Relaxed structures from a DFT study of these cases:
- an O vacancy with added N near the interface of amorphous SiO2 on amorphous InGaZnO4
- an O vacancy near the interface of amorphous SiO2 on amorphous InGaZnO4

They can include metastable forms and reference structures, such as a clean host or a free molecule. Learned potentials proposed many of the starting structures, and made any amorphous part.

A periodic cell (Ga20In20NO149Si35Zn20, charge +4, net moment 1 μB), relaxed in HSE06:
245
Lattice="11 0 0 0 11 0 0 0 26.3236" pbc="T T T"
O 4.741 10.329 0.012
Si 9.303 10.174 0.114
O 7.648 10.142 0.214
O 6.687 1.931 0.459
Zn 0.377 5.777 0.516
O 1.563 7.483 0.513
O 9.91 0.6 0.623
Zn 8.736 2.186 0.609
O 4.592 3.718 0.627
O 1.982 10.373 0.66
Ga 6.2 0.208 0.773
O 2.058 2.417 0.758
In 5.327 5.812 0.85
O 9.439 6.085 0.89
O 9.947 9.059 1.119
O 6.45 7.698 1.235
In 0.874 0.828 1.57
Ga 0.769 8.689 1.743
In 8.544 7.59 1.82
Zn 2.855 3.751 2.052
O 0.941 4.688 2.086
O 9.004 3.167 2.227
Zn 5.289 8.89 2.479
O 6.053 10.735 2.542
O 3.316 8.69 2.595
O 4.418 5.499 2.665
Ga 10.659 3.555 2.862
O 10.98 7.475 2.981
O 0.848 10.125 3.004
O 0.419 1.913 3.26
O 5.91 2.768 3.259
Zn 7.825 2.468 3.546
Zn 3.795 7.113 3.647
O 8.23 8.539 3.601
O 3.259 0.624 3.693
Zn 0.747 5.867 3.748
Ga 5.55 4.504 3.765
Ga 2.558 9.902 3.752
O 7.085 5.526 3.89
Zn 7.519 10.267 3.911
O 2.84 3.56 4.025
In 5.212 1.047 4.123
O 8.581 0.814 4.284
O 5.316 8.178 4.374
O 10.399 4.456 4.476
O 2.396 6.306 4.673
In 10.044 8.179 4.718
In 10.649 0.669 4.799
Ga 2.636 2.007 4.934
Zn 6.94 7.335 4.866
In 8.456 4.9 5.333
O 2.641 9.104 5.433
O 6.266 10.819 5.394
O 4.87 4.652 5.502
O 7.34 3.055 5.569
Ga 3.024 4.835 5.614
O 1.522 0.894 5.791
O 8.633 6.96 5.762
O 10.534 9.844 5.755
O 4.255 1.989 6.016
O 0.255 6.989 5.993
Zn 5.064 9.295 6.057
Zn 10.797 3.602 6.337
Ga 2.036 7.476 6.269
O 9.979 1.824 6.437
In 7.898 1.146 6.489
O 1.815 3.693 6.496
Ga 5.748 3.369 6.564
O 3.223 6.214 7.137
O 6.101 7.937 7.125
In 1.915 10.354 7.099
O 9.442 4.779 7.172
Ga 10.014 6.584 7.37
Zn 9.979 9.745 7.634
O 4.059 10.232 7.59
O 6.062 1.822 7.708
O 8.105 10.427 7.659
Ga 4.406 1.035 7.792
O 6.333 4.706 7.759
Zn 5.127 6.354 7.816
O 1.73 8.449 7.909
Ga 7.476 8.698 8.077
Ga 1.936 3.194 8.244
O 9.213 8.028 8.241
Zn 10.22 1.507 8.453
O 0.364 10.85 8.471
O 8.352 2.183 8.564
O 0.337 6.033 8.64
O 2.872 1.702 8.658
Ga 7.641 3.943 8.839
O 0.248 3.115 8.901
In 2.147 6.881 9.208
O 2.593 4.567 9.444
Ga 6.79 1.384 9.518
Ga 10.579 4.687 9.609
O 5.038 0.572 9.738
O 4.193 7.324 9.68
N 3.852 4.183 9.787
O 8.787 5.046 9.764
O 6.794 8.954 9.792
In 4.691 9.465 9.772
Zn 0.911 9.667 10.055
O 6.629 3.147 10.259
In 3.199 1.167 10.793
O 2.816 10.127 10.751
O 3.712 3.416 10.879
O 1.389 7.939 10.94
O 10.317 10.37 10.925
O 7.613 0.596 10.976
O 6.323 5.885 10.97
In 8.356 9.612 11.071
O 0.302 5.006 11.296
Ga 8.106 5.83 11.335
O 9.795 2.455 11.427
Ga 4.926 6.922 11.393
Zn 1.777 3.81 11.591
Zn 5.496 4.207 11.707
O 9.032 7.366 11.711
O 1.372 1.804 11.823
Ga 10.661 0.935 11.858
In 7.824 2.492 11.937
O 4.798 8.662 12.01
In 0.197 6.964 12.342
O 8.215 4.473 12.55
O 4.276 5.679 12.624
Zn 10.163 4.013 12.672
In 2.711 9.015 12.749
O 3.643 1.26 12.876
O 5.94 2.701 12.89
O 7.691 9.458 13.066
O 2.315 4.196 13.434
O 2.179 6.971 13.378
O 5.992 0.144 13.53
O 9.947 0.179 13.466
Ga 5.81 9.212 13.542
Si 5.075 1.471 13.583
Zn 8.639 7.869 13.646
Si 3.055 5.628 13.75
O 10.522 8.506 13.672
O 1.393 10.357 13.68
O 10.403 5.65 13.778
Zn 7.963 0.159 14.005
In 1.944 2.092 14.002
O 10.836 2.726 14.079
O 6.458 7.569 14.21
Si 10.884 9.998 14.151
O 8.171 2.109 14.45
O 4.113 9.347 14.472
O 4.855 2.043 15.049
Si 9.627 2.6 15.127
In 6.492 3.215 15.29
O 6.385 5.151 15.33
O 3.522 5.632 15.311
Si 9.798 5.565 15.253
O 8.568 6.665 15.306
Si 6.896 6.634 15.452
O 9.185 4.093 15.625
O 10.425 10.1 15.72
O 2.027 2.095 15.978
Si 4.096 9.783 16.054
O 10.955 5.893 16.277
O 5.502 10.579 16.275
O 9.943 1.618 16.351
O 2.811 10.648 16.449
O 7.988 10.939 16.463
Si 9.619 0.072 16.723
Si 3.602 5.172 16.876
O 6.549 7.33 16.856
O 4.518 3.82 16.991
O 4.183 8.527 17.036
Si 2.454 1.086 17.133
Si 6.57 0.261 17.244
O 6.325 1.918 17.303
O 2.108 4.944 17.46
Si 0.625 5.564 17.69
Si 5.232 7.552 17.775
O 4.4 6.176 17.866
O 3.779 1.515 18
Si 4.932 2.611 17.976
O 1.285 0.961 18.231
O 9.967 10.779 18.25
O 0.703 7.015 18.377
O 10.665 4.573 18.541
O 6.498 10.71 18.743
Si 10.958 0.757 19.108
O 5.812 8.181 19.158
O 10.091 2.109 19.326
O 5.369 3.162 19.419
O 2.694 8.114 19.689
Si 10.357 3.619 19.81
Si 1.246 7.409 19.822
Si 5.917 9.661 19.846
O 4.406 10.002 20.313
O 3.113 4.016 20.402
O 0.34 0.095 20.512
O 0.257 8.451 20.555
O 0.652 3.538 20.75
Si 4.686 3.899 20.685
O 9.12 4.186 20.729
O 1.394 6.06 20.685
O 5.22 5.415 20.889
Si 3.407 8.891 20.918
Si 1.795 4.575 21.129
O 6.789 9.78 21.19
Si 0.693 9.785 21.37
O 2.265 9.672 21.747
O 4.136 7.752 21.824
O 4.938 3.052 22.033
Si 5.031 6.445 22.117
Si 8.81 4.029 22.307
O 6.52 6.952 22.448
O 7.493 3.155 22.573
O 1.978 4.635 22.723
Si 6.812 10.422 22.693
O 6.117 0.878 22.781
O 10.902 9.85 22.757
Si 6.09 2.463 22.989
O 10.119 3.414 23.021
O 8.93 8.097 22.96
O 8.39 10.68 22.993
O 8.568 5.46 23.145
Si 7.862 6.952 23.291
O 4.38 5.606 23.379
Si 9.476 9.572 23.394
O 6.17 9.441 23.787
Si 2.933 5.066 23.919
O 5.733 2.835 24.54
Si 10.547 3.418 24.577
O 2.312 6.347 24.716
O 0.725 2.346 24.848
O 2.958 3.737 24.876
O 7.517 6.999 24.898
O 2.87 9.082 25.02
O 9.72 9.673 24.987
O 2.988 0.951 25.125
O 10.844 4.915 25.155
O 9.122 3.129 25.348
Si 2.241 2.388 25.445
In 8.645 5.239 25.542
In 6.087 8.533 25.554
Si 2.74 7.585 25.661
Si 3.135 10.482 25.841
Si 5.876 3.214 26.1
O 4.307 7.272 26.091
O 6.796 4.581 26.28

A periodic cell (Ga20In20NO149Si35Zn20, charge +4, net moment 1 μB), relaxed in HSE06:
245
Lattice="11 0 0 0 11 0 0 0 26.3236" pbc="T T T"
O 4.736 10.341 0.014
Si 9.302 10.191 0.108
O 7.648 10.159 0.207
O 6.683 1.945 0.46
Zn 0.387 5.795 0.495
O 1.576 7.495 0.509
O 9.908 0.619 0.611
Zn 8.732 2.203 0.607
O 4.59 3.736 0.63
O 1.967 10.373 0.649
O 2.062 2.418 0.747
Ga 6.198 0.222 0.769
In 5.341 5.832 0.85
O 9.45 6.104 0.878
O 9.956 9.084 1.115
O 6.463 7.718 1.231
In 0.869 0.844 1.561
Ga 0.79 8.722 1.73
In 8.562 7.607 1.817
Zn 2.873 3.749 2.035
O 0.958 4.704 2.061
O 9.012 3.194 2.216
Zn 5.305 8.912 2.484
O 6.071 10.753 2.54
O 3.326 8.727 2.599
O 4.447 5.535 2.668
Ga 10.671 3.58 2.842
O 10.989 7.506 2.966
O 0.856 10.155 3.005
O 0.427 1.94 3.244
O 5.927 2.793 3.264
Zn 7.84 2.499 3.544
Zn 3.805 7.144 3.64
O 8.236 8.554 3.597
O 3.282 0.656 3.691
Zn 0.77 5.896 3.706
Ga 5.571 4.531 3.766
Ga 2.567 9.941 3.759
O 7.111 5.546 3.893
Zn 7.549 10.292 3.905
O 2.87 3.583 4.006
In 5.236 1.064 4.122
O 8.597 0.849 4.281
O 5.329 8.199 4.375
O 10.422 4.491 4.453
O 2.397 6.339 4.653
In 10.056 8.206 4.707
In 10.674 0.693 4.787
Ga 2.664 2.04 4.941
Zn 6.954 7.35 4.87
In 8.486 4.917 5.333
O 2.63 9.148 5.438
O 6.296 10.836 5.387
O 4.887 4.681 5.501
O 7.359 3.084 5.579
Ga 3.043 4.877 5.589
O 10.467 9.885 5.746
O 1.549 0.902 5.772
O 8.654 6.976 5.763
O 4.285 2.011 6.024
O 0.271 7.043 5.993
Zn 5.1 9.311 6.055
Zn 10.846 3.637 6.298
Ga 2.045 7.528 6.264
O 10.019 1.866 6.42
In 7.936 1.167 6.482
O 1.855 3.699 6.461
Ga 5.748 3.37 6.556
O 3.226 6.263 7.105
O 6.126 7.933 7.114
In 1.956 10.409 7.135
O 9.506 4.805 7.16
Ga 10.03 6.626 7.356
Zn 9.972 9.79 7.639
O 4.101 10.225 7.578
O 6.102 1.816 7.704
O 8.083 10.463 7.701
Ga 4.452 1.024 7.815
O 6.292 4.684 7.794
Zn 5.128 6.363 7.811
O 1.747 8.493 7.93
Ga 7.483 8.71 8.082
Ga 2.026 3.199 8.208
O 9.226 8.06 8.24
Zn 10.285 1.568 8.434
O 8.402 2.191 8.544
O 0.366 10.879 8.472
O 2.851 1.628 8.609
O 0.35 6.08 8.64
Ga 7.631 3.92 8.838
O 0.35 3.154 8.932
O 2.89 4.596 9.218
In 2.17 6.89 9.193
Ga 6.851 1.331 9.489
Ga 10.571 4.716 9.555
O 5.071 0.551 9.727
O 8.772 5.056 9.723
O 4.2 7.311 9.68
O 6.8 8.924 9.799
In 4.708 9.449 9.781
Zn 0.926 9.657 10.037
O 6.681 3.091 10.251
N 2.971 4.086 10.461
O 3.975 3.264 10.591
O 2.83 10.121 10.739
In 3.212 1.158 10.793
O 6.295 5.855 10.911
O 10.333 10.323 10.942
O 7.648 0.55 10.962
O 1.406 7.934 10.954
In 8.369 9.559 11.085
O 0.161 5.042 11.294
Ga 8.08 5.815 11.299
Ga 4.911 6.885 11.403
O 9.792 2.435 11.456
Zn 5.507 4.156 11.631
Zn 1.497 3.754 11.728
O 8.997 7.353 11.706
O 1.361 1.756 11.847
Ga 10.643 0.896 11.866
In 7.812 2.436 11.947
O 4.791 8.626 12.017
In 0.183 6.956 12.337
O 8.137 4.458 12.527
O 4.283 5.616 12.62
Zn 10.053 4.02 12.701
In 2.7 8.981 12.736
O 3.63 1.202 12.885
O 5.917 2.662 12.865
O 7.684 9.431 13.082
O 2.175 6.918 13.362
O 5.988 0.116 13.533
O 9.937 0.152 13.481
O 2.299 4.143 13.461
Ga 5.804 9.179 13.548
Si 5.065 1.438 13.578
Si 3.052 5.576 13.739
Zn 8.621 7.83 13.653
O 10.505 8.479 13.676
O 1.386 10.321 13.69
O 10.361 5.645 13.782
Zn 7.954 0.125 14.037
In 1.944 2.03 14.024
O 10.825 2.719 14.078
O 6.449 7.526 14.206
Si 10.875 9.968 14.159
O 8.162 2.097 14.445
O 4.104 9.312 14.475
O 4.845 2.023 15.04
Si 9.62 2.584 15.129
In 6.474 3.199 15.278
O 3.526 5.599 15.301
Si 9.785 5.552 15.269
O 8.558 6.653 15.334
O 6.385 5.131 15.391
Si 6.886 6.619 15.469
O 9.177 4.075 15.632
O 10.421 10.072 15.731
O 2.009 2.074 15.997
Si 4.084 9.758 16.054
O 9.935 1.595 16.346
O 10.959 5.877 16.273
O 5.492 10.554 16.271
O 2.802 10.632 16.443
O 7.979 10.919 16.447
Si 9.611 0.051 16.723
Si 3.602 5.15 16.869
O 6.536 7.348 16.856
O 4.504 3.791 16.991
Si 2.446 1.06 17.145
O 4.161 8.514 17.05
Si 6.561 0.238 17.236
O 6.314 1.894 17.3
O 2.109 4.935 17.459
Si 0.627 5.554 17.689
Si 5.22 7.54 17.78
O 4.405 6.154 17.856
O 3.772 1.488 18.008
Si 4.924 2.588 17.978
O 1.278 0.926 18.242
O 9.946 10.769 18.254
O 0.699 7.008 18.37
O 10.666 4.565 18.539
O 6.5 10.685 18.734
Si 10.943 0.743 19.112
O 5.798 8.164 19.167
O 10.087 2.102 19.321
O 5.362 3.146 19.419
O 2.689 8.107 19.683
Si 10.354 3.611 19.807
Si 1.242 7.402 19.816
Si 5.912 9.649 19.844
O 4.401 9.998 20.305
O 3.108 4.008 20.4
O 0.315 0.086 20.521
O 0.253 8.443 20.551
Si 4.681 3.891 20.682
O 9.115 4.181 20.722
O 1.389 6.052 20.678
O 0.648 3.531 20.75
O 5.216 5.408 20.881
Si 3.402 8.886 20.91
Si 1.791 4.569 21.127
O 6.783 9.779 21.188
Si 0.686 9.776 21.37
O 2.261 9.67 21.737
O 4.131 7.747 21.817
O 4.932 3.05 22.033
Si 5.028 6.442 22.108
Si 8.805 4.031 22.301
O 6.516 6.951 22.436
O 7.487 3.159 22.572
O 1.974 4.637 22.72
Si 6.813 10.425 22.688
O 6.118 0.88 22.783
O 10.905 9.835 22.762
Si 6.086 2.466 22.991
O 10.114 3.416 23.015
O 8.924 8.099 22.954
O 8.394 10.683 22.978
O 8.566 5.463 23.136
Si 7.856 6.953 23.282
O 4.38 5.604 23.371
Si 9.473 9.572 23.389
O 6.176 9.444 23.784
Si 2.935 5.066 23.914
O 5.728 2.841 24.541
Si 10.544 3.427 24.569
O 2.32 6.347 24.717
O 0.721 2.353 24.841
O 2.961 3.735 24.867
O 7.512 7 24.889
O 2.875 9.085 25.013
O 9.711 9.679 24.982
O 2.98 0.949 25.115
O 10.844 4.925 25.141
O 9.12 3.142 25.343
Si 2.239 2.389 25.434
In 8.647 5.25 25.538
In 6.096 8.544 25.553
Si 2.75 7.589 25.655
Si 3.131 10.484 25.837
Si 5.872 3.227 26.1
O 4.317 7.282 26.084
O 6.795 4.591 26.277

A periodic cell (Ga20In20NO149Si35Zn20, charge +3), relaxed in HSE06:
245
Lattice="11 0 0 0 11 0 0 0 26.3236" pbc="T T T"
O 4.656 10.355 0.042
O 7.53 10.232 0.074
Si 9.2 10.189 0.109
O 6.609 1.99 0.494
Zn 0.341 5.88 0.542
O 1.654 7.469 0.543
O 9.827 0.644 0.555
Zn 8.674 2.229 0.606
O 1.999 2.379 0.748
O 4.514 3.781 0.659
O 1.945 10.324 0.714
Ga 6.128 0.254 0.762
In 5.271 5.874 0.887
O 9.405 6.125 0.95
O 6.369 7.779 1.24
O 9.73 9.165 1.214
In 0.754 0.809 1.528
In 8.462 7.663 1.792
Zn 2.812 3.684 2.046
Ga 1.32 8.717 1.956
O 0.949 4.726 2.061
O 8.995 3.274 2.184
Zn 5.216 8.963 2.518
O 6.07 10.748 2.528
O 4.43 5.628 2.729
Ga 10.651 3.618 2.845
O 3.106 8.792 2.769
O 0.216 7.583 3.022
O 0.831 10.257 3.106
O 0.399 1.974 3.187
O 5.901 2.841 3.262
Zn 7.818 2.568 3.495
O 3.377 0.713 3.645
O 8.198 8.482 3.647
Zn 0.838 5.887 3.709
Ga 5.527 4.567 3.796
Zn 3.755 7.188 3.768
Zn 7.627 10.276 3.855
O 2.854 3.594 4.013
O 7.075 5.566 3.952
Ga 2.469 10.154 4.05
In 5.31 1.081 4.147
O 8.593 0.901 4.164
O 5.301 8.232 4.361
O 10.451 4.524 4.481
In 10.685 0.648 4.674
In 10.08 8.183 4.681
O 2.389 6.32 4.776
Zn 6.95 7.354 4.934
Ga 2.703 2.047 4.965
In 8.495 4.913 5.336
O 6.391 10.813 5.362
O 1.665 0.631 5.55
O 7.402 3.071 5.54
O 4.876 4.654 5.548
O 2.653 9.118 5.573
Ga 3.041 4.849 5.678
O 10.054 9.948 5.676
O 8.712 6.941 5.789
O 4.322 1.972 6.015
O 0.271 7.163 6.103
Zn 5.161 9.301 6.05
O 10.144 1.843 6.311
Zn 10.881 3.644 6.347
In 8.036 1.132 6.368
Ga 2.053 7.525 6.409
O 1.917 3.55 6.472
Ga 5.809 3.362 6.562
O 6.193 7.873 7.058
O 9.457 4.767 7.218
O 3.207 6.202 7.216
In 2.091 10.465 7.279
Ga 9.997 6.642 7.398
O 6.18 1.782 7.613
Zn 9.926 9.817 7.612
O 4.252 10.14 7.582
O 6.436 4.699 7.734
Ga 4.57 0.943 7.828
Zn 5.16 6.327 7.907
O 7.944 10.567 7.864
O 1.819 8.536 8.087
Ga 7.45 8.723 8.105
O 9.198 8.116 8.249
Ga 2.177 3.055 8.253
O 2.818 1.327 8.438
Zn 10.405 1.571 8.363
O 8.554 2.155 8.371
O 0.344 10.855 8.405
Ga 7.869 3.911 8.662
O 0.303 6.145 8.683
O 0.445 3.167 8.862
Ga 7.072 1.144 9.25
In 2.201 6.881 9.306
N 3.406 4.041 9.373
Ga 10.716 4.71 9.628
O 5.157 0.531 9.695
O 4.298 7.303 9.68
O 8.878 4.93 9.834
O 6.83 8.833 9.836
In 4.772 9.425 9.837
O 6.845 2.989 10.005
O 2.518 4.927 10.023
Zn 0.984 9.6 10.012
O 3.761 3.191 10.482
O 2.889 10.101 10.748
O 7.78 0.456 10.804
In 3.284 1.116 10.848
O 6.29 5.727 10.873
O 10.421 10.284 10.923
O 1.441 7.931 11.041
Zn 5.482 3.933 11.055
In 8.459 9.476 11.063
Ga 8.066 5.712 11.333
O 9.876 2.412 11.403
O 0.234 4.991 11.38
Ga 4.94 6.812 11.421
Zn 1.861 3.865 11.578
In 7.888 2.329 11.728
O 8.956 7.269 11.734
Ga 10.743 0.873 11.834
O 1.433 1.781 11.815
O 4.834 8.581 12.031
In 0.198 6.915 12.388
O 5.941 2.591 12.501
O 8.073 4.346 12.626
Zn 10.156 3.95 12.675
O 4.333 5.686 12.731
In 2.723 8.915 12.762
O 3.688 1.286 12.971
O 7.706 9.463 13.022
O 10.002 0.151 13.436
O 2.35 4.175 13.422
O 2.147 6.913 13.437
O 5.994 0.137 13.526
Si 5.18 1.536 13.548
Ga 5.817 9.22 13.547
Zn 8.596 7.844 13.67
O 10.476 8.464 13.659
O 1.412 10.254 13.677
Si 3.082 5.603 13.79
O 10.265 5.629 13.766
Zn 7.968 0.129 14.011
In 1.971 2.119 13.995
O 10.89 2.75 14.099
Si 10.893 9.949 14.131
O 8.266 2.072 14.209
O 6.558 7.658 14.319
In 6.797 3.692 14.402
O 4.114 9.271 14.486
O 5.292 2.362 14.894
Si 9.617 2.55 15.053
Si 9.758 5.521 15.273
O 3.474 5.596 15.364
O 8.592 6.667 15.435
O 9.08 4.042 15.525
O 6.345 5.261 15.485
Si 6.924 6.72 15.586
O 10.404 10.06 15.694
O 2.11 2.07 15.962
Si 4.079 9.752 16.059
O 10.976 5.735 16.25
O 5.447 10.612 16.218
O 9.891 1.579 16.289
O 2.775 10.599 16.444
O 7.951 10.886 16.407
Si 9.575 0.033 16.68
Si 3.594 5.117 16.919
O 4.429 3.757 17.043
O 6.573 7.42 16.98
Si 2.467 1.051 17.133
O 4.194 8.541 17.099
Si 6.535 0.224 17.228
O 6.321 1.813 17.439
O 2.098 4.942 17.541
Si 0.602 5.516 17.705
Si 5.207 7.535 17.849
O 4.403 6.15 17.876
O 3.782 1.449 18.007
Si 4.954 2.558 17.962
O 1.25 0.959 18.191
O 9.933 10.763 18.21
O 0.608 6.991 18.359
O 10.619 4.543 18.552
O 6.487 10.512 18.672
Si 10.927 0.736 19.067
O 10.053 2.078 19.315
O 5.72 8.086 19.292
O 5.322 3.128 19.437
O 2.614 8.094 19.676
Si 10.306 3.584 19.813
Si 1.165 7.386 19.803
Si 5.865 9.613 19.861
O 4.35 9.976 20.319
O 3.067 4.017 20.418
O 0.307 0.062 20.469
O 0.18 8.423 20.552
Si 4.644 3.88 20.677
O 9.067 4.151 20.729
O 1.315 6.034 20.665
O 0.602 3.507 20.757
O 5.191 5.395 20.892
Si 3.341 8.861 20.904
Si 1.737 4.558 21.124
O 6.735 9.827 21.2
Si 0.626 9.764 21.354
O 2.196 9.636 21.74
O 4.052 7.714 21.819
O 4.878 3.058 22.052
Si 4.976 6.427 22.11
Si 8.753 4.04 22.31
O 6.449 6.96 22.474
O 7.437 3.171 22.601
O 1.905 4.63 22.721
O 10.825 9.866 22.735
Si 6.743 10.444 22.709
O 6.06 0.903 22.838
Si 6.029 2.492 23.019
O 10.069 3.449 23.033
O 8.863 8.113 22.95
O 8.317 10.686 23.044
O 8.517 5.48 23.124
Si 7.809 6.958 23.289
O 4.328 5.577 23.369
Si 9.417 9.578 23.41
O 6.059 9.447 23.762
Si 2.883 5.045 23.904
O 5.668 2.883 24.571
Si 10.477 3.472 24.591
O 2.273 6.339 24.693
O 0.637 2.378 24.862
O 2.9 3.713 24.865
O 7.491 7.018 24.906
O 2.815 9.085 25.008
O 9.68 9.647 25.003
O 2.862 0.919 25.117
O 10.784 4.961 25.186
O 9.043 3.19 25.348
Si 2.158 2.38 25.437
In 6.07 8.579 25.544
In 8.599 5.286 25.601
Si 2.738 7.571 25.619
Si 3.067 10.47 25.848
O 4.308 7.286 26.026
Si 5.804 3.272 26.131
O 6.728 4.635 26.317

A periodic cell (Ga20In20NO149Si35Zn20, charge +2, net moment 1 μB), relaxed in HSE06:
245
Lattice="11 0 0 0 11 0 0 0 26.3236" pbc="T T T"
Si 9.31 10.09 0.079
O 4.733 10.309 0.052
O 7.619 9.979 0.195
O 9.779 0.553 0.39
O 6.717 1.901 0.421
Zn 8.845 2.142 0.508
Zn 0.447 5.817 0.527
O 1.561 7.5 0.522
O 4.653 3.765 0.569
Ga 6.258 0.163 0.712
O 2.16 2.509 0.721
O 2.104 10.436 0.834
In 5.391 5.806 0.882
O 9.543 6.054 0.965
O 6.642 7.463 1.099
O 10.005 9.068 1.162
In 8.618 7.608 1.817
Zn 3.005 3.876 1.948
Ga 0.915 8.764 1.874
O 9.063 3.231 2.091
In 1.899 1.028 2.185
O 1.055 4.75 2.158
O 6.012 10.815 2.484
O 4.288 5.439 2.65
Zn 4.581 9.424 2.688
Ga 10.678 3.63 2.799
O 2.696 8.498 2.841
O 10.965 7.543 3.088
O 5.956 2.86 3.178
O 0.713 10.275 3.167
O 0.461 2.051 3.317
Zn 7.818 2.512 3.313
O 3.144 2.537 3.441
O 3.486 10.965 3.379
O 8.128 8.553 3.601
Zn 3.65 7.012 3.704
Ga 5.505 4.528 3.771
Zn 0.787 5.935 3.797
Zn 7.419 10.328 3.783
O 6.965 5.639 3.887
In 5.012 1.234 4.035
O 8.517 0.902 4.143
Ga 2.23 9.861 4.151
O 5.096 8.265 4.268
O 10.28 4.597 4.398
In 10.6 0.635 4.587
Zn 6.821 7.444 4.735
In 9.914 8.216 4.741
O 2.36 6.21 4.93
Ga 2.489 2.2 5.141
In 8.333 4.932 5.318
O 6.21 10.931 5.271
O 4.723 4.625 5.436
O 1.667 0.566 5.464
O 7.226 3.167 5.575
O 2.591 9.082 5.739
O 10.047 9.978 5.714
O 8.569 6.949 5.806
O 4.166 1.841 5.968
Zn 5.065 9.398 5.959
O 1.743 3.613 6.066
Zn 10.8 3.704 6.139
O 0.157 7.178 6.14
In 7.904 1.241 6.247
O 10.076 1.9 6.219
Ga 3.056 4.944 6.231
Ga 1.92 7.528 6.415
Ga 5.563 3.482 6.712
O 6.18 8.016 6.937
O 9.399 4.784 7.227
In 2.049 10.537 7.303
O 3.073 6.444 7.401
Ga 9.857 6.67 7.389
O 6.124 1.844 7.581
O 6.512 4.875 7.641
Zn 9.91 9.943 7.632
O 4.228 10.145 7.63
O 3.87 3.965 7.748
Zn 5.301 6.431 7.732
Ga 4.535 0.96 7.752
O 7.881 10.693 7.808
Ga 7.421 8.848 8.007
Zn 10.482 1.764 8.2
O 9.151 8.207 8.22
O 1.599 8.676 8.24
O 0.306 0.024 8.391
O 8.586 2.241 8.351
O 2.826 1.309 8.518
Ga 7.914 3.995 8.536
Ga 2.546 3.133 8.655
O 0.184 6.143 8.713
O 0.7 3.276 8.871
Ga 7.101 1.19 9.152
In 1.927 6.963 9.342
O 4.59 7.415 9.378
Ga 10.704 4.648 9.638
O 5.167 0.628 9.713
O 6.863 8.932 9.773
O 6.787 3.081 9.876
O 8.886 4.886 9.88
In 4.855 9.548 9.873
Zn 0.954 9.671 9.965
N 3.822 6.705 10.222
O 3.357 3.277 10.444
O 7.79 0.54 10.753
Zn 5.261 3.847 10.773
O 2.962 10.076 10.795
In 3.286 1.125 10.856
O 10.389 10.309 10.888
O 6.223 5.669 10.977
In 8.447 9.534 11.013
O 1.341 8.035 11.131
O 0.453 4.977 11.313
Ga 8.018 5.702 11.333
O 9.867 2.471 11.375
In 7.837 2.446 11.597
Zn 1.901 3.737 11.662
O 8.953 7.228 11.743
Ga 10.682 0.891 11.805
Ga 4.947 6.653 11.828
O 1.39 1.694 11.867
O 4.88 8.503 12.065
O 5.856 2.584 12.357
In 0.22 6.896 12.43
O 8.085 4.345 12.636
Zn 10.213 3.928 12.665
In 2.724 8.922 12.745
O 3.66 1.249 12.973
O 7.699 9.478 12.973
O 4.487 5.494 13.123
O 9.988 0.128 13.41
O 2.241 6.828 13.375
O 5.984 0.15 13.487
Si 5.168 1.553 13.475
O 2.321 4.103 13.516
Zn 8.593 7.864 13.637
Ga 5.832 9.233 13.555
O 10.481 8.448 13.685
O 1.416 10.249 13.715
O 10.328 5.569 13.75
Zn 7.964 0.184 13.912
Si 3.068 5.507 13.933
In 1.922 1.985 14.029
O 10.865 2.697 14.1
Si 10.886 9.945 14.133
O 8.229 2.098 14.207
In 6.729 3.756 14.288
O 6.605 7.67 14.341
O 4.124 9.252 14.474
O 5.285 2.4 14.807
Si 9.58 2.544 15.057
Si 9.81 5.499 15.269
O 8.652 6.657 15.41
O 9.115 4.046 15.538
O 6.397 5.255 15.51
O 3.338 5.598 15.517
Si 6.985 6.71 15.601
O 10.409 10.068 15.692
O 2.104 1.987 15.991
Si 4.104 9.694 16.061
O 0.051 5.711 16.226
O 5.465 10.564 16.218
O 9.86 1.571 16.292
O 7.955 10.846 16.421
O 2.798 10.523 16.469
Si 9.568 0.022 16.686
Si 3.575 5.085 17.036
O 6.634 7.384 17.007
O 4.402 3.715 17.061
O 4.241 8.455 17.061
Si 6.546 0.191 17.231
Si 2.489 0.974 17.159
O 6.321 1.782 17.401
O 2.098 4.916 17.695
Si 0.598 5.507 17.725
O 4.454 6.103 17.942
Si 5.255 7.489 17.864
O 3.808 1.392 18.012
Si 4.966 2.516 17.963
O 1.291 0.857 18.227
O 9.945 10.728 18.207
O 0.58 6.997 18.345
O 10.582 4.532 18.516
O 6.504 10.505 18.686
Si 10.948 0.677 19.08
O 10.113 2.044 19.28
O 5.753 8.073 19.291
O 5.357 3.086 19.425
O 2.619 8.116 19.627
Si 10.342 3.551 19.78
Si 1.185 7.381 19.779
Si 5.892 9.595 19.877
O 4.37 9.965 20.298
O 0.291 0.017 20.495
O 3.118 3.953 20.455
O 1.392 6.012 20.593
O 0.203 8.386 20.567
O 0.651 3.511 20.703
Si 4.7 3.834 20.684
O 9.092 4.07 20.683
O 5.231 5.356 20.864
Si 3.361 8.845 20.874
Si 1.787 4.549 21.115
O 6.748 9.768 21.222
Si 0.646 9.723 21.379
O 2.224 9.611 21.727
O 4.082 7.682 21.752
O 4.978 3 22.033
Si 5.017 6.405 22.073
Si 8.822 3.951 22.272
O 6.491 6.938 22.409
O 7.546 3.022 22.555
O 1.929 4.694 22.708
O 8.913 8.03 22.819
O 10.865 9.808 22.766
Si 6.779 10.357 22.751
O 6.092 0.815 22.852
Si 6.119 2.409 22.999
O 10.171 3.419 22.978
O 8.554 5.402 22.996
O 8.36 10.596 23.057
Si 7.871 6.871 23.197
O 4.369 5.576 23.335
Si 9.444 9.46 23.397
O 6.122 9.364 23.82
Si 2.928 5.059 23.903
O 5.773 2.848 24.525
Si 10.572 3.456 24.546
O 2.361 6.339 24.738
O 0.734 2.373 24.822
O 2.978 3.7 24.802
O 7.594 6.916 24.806
O 9.652 9.392 24.989
O 2.963 0.92 25.131
O 10.889 4.945 25.144
O 2.812 9.094 25.079
O 9.129 3.195 25.279
Si 2.24 2.375 25.423
In 8.7 5.269 25.616
In 6.202 8.446 25.599
Si 2.751 7.582 25.701
Si 3.136 10.479 25.895
Si 5.948 3.212 26.085
O 4.307 7.296 26.171
O 6.871 4.554 26.295
